Relaxed structures from a DFT study of gaseous CoO(OH); name: hydroxooxocobalt

They can include metastable forms and fragments. An ion may have rearranged or come apart. Learned potentials proposed many of the starting structures.

The neutral form of CoO(OH) (1 Co, 1 H and 2 O atoms, quintet), relaxed in ωB97X-D3(BJ):
4
pbc="F F F"
Co -0.286 0.228 -0.548
O -0.761 1.091 -1.836
O 0.218 -0.763 0.839
H 0.829 -0.556 1.545

The cation of CoO(OH) (1 Co, 1 H and 2 O atoms, charge +1, quartet), relaxed in ωB97X-D3(BJ):
4
pbc="F F F"
Co -0.201 0.325 -0.535
O -0.706 1.226 -1.877
O 0.304 -0.538 0.812
H 0.603 -1.012 1.6

The anion of CoO(OH) (1 Co, 1 H and 2 O atoms, charge -1, quartet), relaxed in ωB97X-D3(BJ):
4
pbc="F F F"
Co -0.294 0.2 -0.541
O -0.746 1.136 -1.835
O 0.194 -0.861 0.893
H 0.845 -0.475 1.482
